Relaxed structures from a DFT study of these cases:
- bulk tetragonal (P4mm) PbTiO3; stress-free
- bulk cubic perovskite SrRuO3; stress-free
- a shorted capacitor of tetragonal (P4mm) PbTiO3 (001) between RuO2-ended SrRuO3(001) electrodes; 17 cation planes thick, ending in PbO, cubic perovskite SrRuO3 strained to fit the film, abrupt single-domain model

They can include metastable forms, forms that only their symmetry keeps from distorting, and reference structures, such as a clean host or a free molecule. Many lattices were held, and may come from another functional. Learned potentials proposed many of the starting structures, and made any amorphous part.

A periodic stack of film and electrode (36 O, 9 Pb, 4 Ru, 3 Sr and 8 Ti atoms), relaxed in r2SCAN+rVV10 with its third lattice vector free:
60
Lattice="3.8785 0 0 0 3.8785 0 0 0 48.7228" pbc="T T T"
Pb 0 0 0.082
O 1.939 0 1.763
O 0 1.939 1.763
Ti 1.939 1.939 1.999
O 1.939 1.939 3.812
Pb 0 0 4.137
O 1.939 0 5.824
O 0 1.939 5.824
Ti 1.939 1.939 6.079
O 1.939 1.939 7.891
Pb 0 0 8.215
O 1.939 0 9.903
O 0 1.939 9.903
Ti 1.939 1.939 10.159
O 1.939 1.939 11.971
Pb 0 0 12.296
O 1.939 0 13.985
O 0 1.939 13.985
Ti 1.939 1.939 14.241
O 1.939 1.939 16.053
Pb 0 0 16.378
O 1.939 0 18.069
O 0 1.939 18.069
Ti 1.939 1.939 18.325
O 1.939 1.939 20.137
Pb 0 0 20.462
O 1.939 0 22.152
O 0 1.939 22.152
Ti 1.939 1.939 22.409
O 1.939 1.939 24.221
Pb 0 0 24.545
O 1.939 0 26.234
O 0 1.939 26.234
Ti 1.939 1.939 26.49
O 1.939 1.939 28.303
Pb 0 0 28.624
O 1.939 0 30.305
O 0 1.939 30.305
Ti 1.939 1.939 30.551
O 1.939 1.939 32.375
Pb 0 0 32.696
O 1.939 0 34.365
O 0 1.939 34.365
Ru 1.939 1.939 34.485
O 1.939 1.939 36.463
Sr 0 0 36.569
O 1.939 0 38.461
O 0 1.939 38.461
Ru 1.939 1.939 38.495
Sr 0 0 40.521
O 1.939 1.939 40.475
O 1.939 0 42.466
O 0 1.939 42.466
Ru 1.939 1.939 42.508
O 1.939 1.939 44.468
Sr 0 0 44.569
O 1.939 0 46.44
O 0 1.939 46.44
Ru 1.939 1.939 46.558
O 1.939 1.939 48.49
